Relaxed structures: Fm-3m ZrN(100) on P6/mmm AlB2(10-11)

6 cells of ZrN(100) on 5 of AlB2(10-11), with [001] along [2-1-1-3]; the film is strained by +3.2% and −4.1% in the plane and +0.4% along its normal. The learned potential PET-MAD placed the film on the substrate, for up to three pairs of terminations. DFT then relaxed up to 6 Å on each side of the interface, with the rest of the substrate held and the rest of the film rigid, and the same atoms of each slab alone.

The interface (30 Al, 60 B, 36 N and 36 Zr atoms), relaxed in r2SCAN+rVV10:
162
Lattice="1.4942 4.166 0 -13.4474 4.166 0 0 0 38.4" pbc="T T F"
B -5.979 1.978 6.911
B -2.991 1.978 6.911
B -0.003 1.978 6.911
B -10.462 6.144 6.911
B -7.473 6.144 6.911
Al -11.959 4.474 7.054
Al -8.971 4.474 7.054
Al -5.982 4.474 7.054
Al -2.994 4.474 7.054
Al -0.006 4.474 7.054
B -7.473 2.587 7.422
B -4.485 2.587 7.422
B -1.496 2.587 7.422
B -11.956 6.753 7.422
B -8.967 6.753 7.422
B -10.456 3.67 8.801
B -7.468 3.67 8.801
B -4.48 3.67 8.801
B -1.491 3.67 8.801
B -11.95 7.836 8.801
Al -5.977 1.894 9.139
Al -2.988 1.894 9.139
Al 0 1.894 9.139
Al -10.459 6.06 9.139
Al -7.471 6.06 9.139
B -11.951 4.221 9.448
B -8.963 4.221 9.448
B -5.975 4.221 9.448
B -2.986 4.221 9.448
B 0.002 4.221 9.448
B -1.493 1.156 10.787
B -11.952 5.322 10.787
B -8.964 5.322 10.787
B -5.976 5.322 10.787
B -2.987 5.322 10.787
Al -10.459 3.509 11.133
Al -7.471 3.509 11.133
Al -4.482 3.509 11.133
Al -1.494 3.509 11.133
Al -11.953 7.675 11.133
B -2.988 1.694 11.47
B 0 1.694 11.47
B -10.459 5.86 11.47
B -7.471 5.86 11.47
B -4.482 5.86 11.47
B -5.977 2.766 12.822
B -2.988 2.766 12.822
B 0 2.766 12.822
B -10.459 6.932 12.822
B -7.471 6.932 12.822
Al -8.97 5.136 13.139
Al -5.966 5.11 13.146
Al -1.495 0.976 13.171
Al -11.954 5.144 13.17
Al -2.97 5.123 13.179
B -10.466 3.325 13.484
B -7.473 3.304 13.465
B -4.473 3.296 13.49
B -1.491 3.334 13.487
B -11.946 7.488 13.496
B 0.026 0.277 14.832
B -10.453 4.414 14.826
B -7.465 4.394 14.777
B -4.465 4.351 14.848
B -1.478 4.421 14.854
Al -5.96 2.524 15.231
Al -10.452 6.776 15.224
Al -7.463 6.753 15.157
Al -2.948 2.582 15.29
Al 0.002 2.661 15.253
B -1.462 0.821 15.511
B -8.947 4.95 15.457
B -5.974 4.918 15.457
B -2.979 4.936 15.546
B -11.932 5.013 15.518
B -5.989 6.043 16.767
B -8.935 6.062 16.794
B -1.45 1.931 16.878
B -11.924 6.12 16.935
B -4.501 1.828 16.965
Al -7.451 4.225 17.101
Al -0.034 0.12 17.233
Al -4.572 4.095 17.242
Al -10.352 4.159 17.163
B -7.435 6.634 17.391
B -2.973 2.406 17.516
B 0.017 2.578 17.528
B -10.379 6.572 17.522
B -6.064 2.358 17.579
Al -1.695 4.236 17.851
Zr -11.729 5.088 19.512
Zr -8.697 6.467 19.59
Zr -7.097 3.631 19.859
N -1.893 4.402 19.919
Zr -4.201 5.171 19.932
Zr -2.7 2.335 19.966
Zr 0.36 3.667 19.974
N -0.487 1.591 20.149
N -4.851 3.047 20.139
N -9.433 4.399 20.059
N -6.429 5.743 20.104
N -10.948 7.145 20.126
N -7.187 3.7 22.215
Zr -9.442 4.395 22.203
N -11.644 5.075 22.241
N -4.173 5.098 22.248
N -8.666 6.472 22.206
Zr -0.383 1.591 22.304
N -2.67 2.311 22.271
Zr -4.937 3.026 22.306
N 0.316 3.689 22.274
Zr -1.914 4.392 22.288
Zr -6.47 5.786 22.275
Zr -10.884 7.159 22.25
N -0.441 1.613 24.599
Zr -2.682 2.308 24.599
N -4.923 3.002 24.599
Zr -7.165 3.696 24.599
Zr 0.306 3.696 24.599
N -9.406 4.391 24.599
N -1.935 4.391 24.599
Zr -11.647 5.085 24.599
Zr -4.176 5.085 24.599
N -6.418 5.779 24.599
Zr -8.659 6.474 24.599
N -10.9 7.168 24.599
Zr -0.441 1.613 26.898
N -2.682 2.308 26.898
Zr -4.923 3.002 26.898
N -7.165 3.696 26.898
N 0.306 3.696 26.898
Zr -9.406 4.391 26.898
Zr -1.935 4.391 26.898
N -11.647 5.085 26.898
N -4.176 5.085 26.898
Zr -6.418 5.779 26.898
N -8.659 6.474 26.898
Zr -10.9 7.168 26.898
N -0.441 1.613 29.211
Zr -2.683 2.306 29.178
N -4.924 3.002 29.211
Zr -7.165 3.695 29.178
Zr 0.305 3.695 29.178
N -9.406 4.39 29.211
N -1.935 4.39 29.211
Zr -11.648 5.084 29.178
Zr -4.177 5.084 29.178
N -6.418 5.779 29.211
Zr -8.66 6.472 29.178
N -10.9 7.168 29.211
Zr -0.441 1.614 31.369
Zr -4.924 3.003 31.369
Zr -9.406 4.392 31.369
Zr -1.935 4.392 31.369
Zr -6.418 5.78 31.369
Zr -10.9 7.169 31.369
N -2.681 2.31 31.575
N -7.164 3.698 31.575
N 0.307 3.698 31.575
N -11.646 5.087 31.575
N -4.175 5.087 31.575
N -8.658 6.476 31.575

The strained slab of Fm-3m ZrN(100) alone (36 N and 36 Zr atoms), relaxed in r2SCAN+rVV10:
72
Lattice="1.4942 4.166 0 -13.4474 4.166 0 0 0 25.6" pbc="T T F"
N -0.383 1.628 7.001
N -4.865 3.016 7.001
N -9.348 4.405 7.001
N -1.877 4.405 7.001
N -6.359 5.794 7.001
N -10.842 7.182 7.001
Zr -2.624 2.322 7.162
Zr -7.106 3.711 7.162
Zr 0.364 3.711 7.162
Zr -11.589 5.099 7.162
Zr -4.118 5.099 7.162
Zr -8.601 6.488 7.162
N -2.624 2.322 9.336
N -7.106 3.711 9.336
N 0.365 3.711 9.336
N -11.589 5.099 9.336
N -4.118 5.099 9.336
N -8.6 6.488 9.336
Zr -0.383 1.628 9.373
Zr -4.865 3.016 9.373
Zr -9.348 4.405 9.373
Zr -1.877 4.405 9.373
Zr -6.359 5.794 9.373
Zr -10.842 7.182 9.373
N -0.382 1.627 11.651
Zr -2.624 2.322 11.651
N -4.865 3.016 11.651
Zr -7.106 3.71 11.651
Zr 0.365 3.71 11.651
N -9.347 4.405 11.651
N -1.877 4.405 11.651
Zr -11.589 5.099 11.651
Zr -4.118 5.099 11.651
N -6.359 5.793 11.651
Zr -8.6 6.488 11.651
N -10.841 7.182 11.651
Zr -0.382 1.627 13.95
N -2.624 2.322 13.95
Zr -4.865 3.016 13.95
N -7.106 3.71 13.95
N 0.365 3.71 13.95
Zr -9.347 4.405 13.95
Zr -1.877 4.405 13.95
N -11.589 5.099 13.95
N -4.118 5.099 13.95
Zr -6.359 5.793 13.95
N -8.6 6.488 13.95
Zr -10.841 7.182 13.95
Zr -2.624 2.32 16.23
Zr -7.107 3.709 16.23
Zr 0.364 3.709 16.23
Zr -11.589 5.098 16.23
Zr -4.119 5.098 16.23
Zr -8.601 6.486 16.23
N -0.383 1.627 16.262
N -4.865 3.016 16.262
N -9.348 4.404 16.262
N -1.877 4.404 16.262
N -6.359 5.793 16.262
N -10.842 7.182 16.262
Zr -0.383 1.628 18.421
Zr -4.865 3.017 18.421
Zr -9.348 4.406 18.421
Zr -1.877 4.406 18.421
Zr -6.359 5.794 18.421
Zr -10.842 7.183 18.421
N -2.623 2.324 18.626
N -7.105 3.712 18.626
N 0.366 3.712 18.626
N -11.588 5.101 18.626
N -4.117 5.101 18.626
N -8.599 6.489 18.626
